Relaxed surfaces of CaAsIn2Sb (P-3m1)

Miller indices refer to the conventional cell with roughly a = 4.2 Å, c = 17.9 Å. A slab's termination, or an adsorbate's site, needn't be the most stable one. Unless it was free, the lattice is the bulk crystal's, which may come from another functional.

A (10-10) slab (6 As, 6 Ca, 12 In and 6 Sb atoms), relaxed in r2SCAN+rVV10:
30
Lattice="4.3068 0 0 0 18.087 0 0 0 27.4525" pbc="T T F"
In 2.153 12.48 8.246
In 2.153 15.241 8.3
Sb 0 10.754 8.351
As 0 16.678 8.796
Ca 2.153 8.997 10.139
Ca 2.153 0.232 10.339
In 0 12.304 11.024
Sb 0 7.079 11.108
In 0 15.149 11.184
As 0 1.831 11.391
In 2.153 5.791 12.366
Sb 2.153 11.121 12.43
As 2.153 16.2 12.435
In 2.153 3.01 12.505
Ca 0 0 13.726
Ca 0 9.043 13.726
In 2.153 15.077 14.947
As 2.153 1.887 15.017
Sb 2.153 6.966 15.023
In 2.153 12.296 15.087
As 0 16.256 16.062
In 0 2.938 16.269
Sb 0 11.008 16.344
In 0 5.783 16.428
Ca 2.153 17.855 17.113
Ca 2.153 9.09 17.313
As 0 1.409 18.657
Sb 0 7.333 19.101
In 2.153 2.846 19.153
In 2.153 5.607 19.207

A (0001) slab (4 As, 4 Ca, 8 In and 4 Sb atoms), relaxed in r2SCAN+rVV10 with the first 8 atoms held:
20
Lattice="4.3068 0 0 0 7.4595 0 0 0 30.326" pbc="T T F"
As 0 2.487 12.216
As 2.153 6.216 12.216
In 2.153 1.243 13.381
In 0 4.973 13.381
In 2.153 1.243 16.162
In 0 4.973 16.162
Sb 0 2.487 17.499
Sb 2.153 6.216 17.499
In 0 2.276 6.867
In 2.153 6.266 8.091
As 0 4.828 8.519
As 2.153 1.281 8.667
Ca 2.153 3.641 10.429
Ca 0 0.093 10.453
Ca 0 7.436 19.429
Ca 2.153 3.776 19.547
Sb 0 5.126 21.489
Sb 2.153 0.855 21.721
In 0 2.502 22.049
In 2.153 5.84 23.563

A (01-13) slab (16 As, 16 Ca, 32 In and 16 Sb atoms), relaxed in r2SCAN+rVV10 with the first 34 atoms held:
80
Lattice="8.6135 0 0 -2.1534 21.2683 0 0 0 27.7075" pbc="T T F"
Sb 2.153 12.653 11.75
Sb 6.46 12.653 11.75
In 2.153 17.464 11.698
In 6.46 17.464 11.698
As 0 19.108 12.142
As 4.307 19.108 12.142
Ca 0 0 12.268
Ca 4.307 0 12.268
As 2.153 2.16 12.394
As 6.46 2.16 12.394
In 0 3.804 12.838
In 4.307 3.804 12.838
Sb 0 8.615 12.786
Sb 4.307 8.615 12.786
In 2.153 15.099 13.161
In 6.46 15.099 13.161
Ca 0 11.615 13.854
Ca 4.307 11.615 13.854
In 2.153 8.132 14.547
In 6.46 8.132 14.547
Sb 0 14.615 14.922
Sb 4.307 14.615 14.922
In 0 19.426 14.869
In 4.307 19.426 14.869
As 2.153 21.071 15.314
As 6.46 21.071 15.314
Ca 2.153 1.962 15.44
Ca 6.46 1.962 15.44
As 0 4.122 15.565
As 4.307 4.122 15.565
In 2.153 5.767 16.01
In 6.46 5.767 16.01
Sb 2.153 10.577 15.958
Sb 6.46 10.577 15.958
Ca -0.16 7.718 7.859
Sb -0.814 10.769 8.058
Sb 4.869 10.624 8.201
In 1.401 4.224 8.589
In 7.158 4.179 8.611
As 2.144 17.234 8.975
As 6.464 17.224 8.976
In 0.002 15.6 9.181
In 4.3 15.616 9.221
Ca -0.02 19.467 9.243
Ca 4.322 19.471 9.238
As 0.003 0.171 9.286
As 4.295 0.19 9.252
Sb 2.258 6.772 9.406
Sb 6.231 6.643 9.502
In 2.179 1.75 9.683
In 6.424 1.717 9.676
In 4.359 12.85 9.843
In -0.056 12.835 9.871
Ca 2.312 9.729 10.556
Ca 6.458 9.593 10.749
In -0.024 6.17 11.224
In 4.202 6.153 11.379
In 0.105 17.077 16.329
In 4.331 17.061 16.484
Ca 6.462 13.638 16.958
Ca 1.995 13.502 17.151
In 4.362 10.395 17.836
In -0.053 10.38 17.865
In 0.036 0.246 18.031
In 4.281 0.213 18.025
Sb 6.689 16.588 18.206
Sb 2.049 16.458 18.301
As 6.457 1.792 18.422
As 2.165 1.772 18.456
Ca -0.015 3.76 18.469
Ca 4.326 3.764 18.464
In 0.007 7.615 18.487
In 4.305 7.63 18.527
As 2.162 5.996 18.733
As 6.456 6.007 18.732
In 2.906 19.006 19.119
In 5.762 19.052 19.096
Sb -0.563 12.606 19.507
Sb 5.121 12.461 19.65
Ca 4.466 15.512 19.848
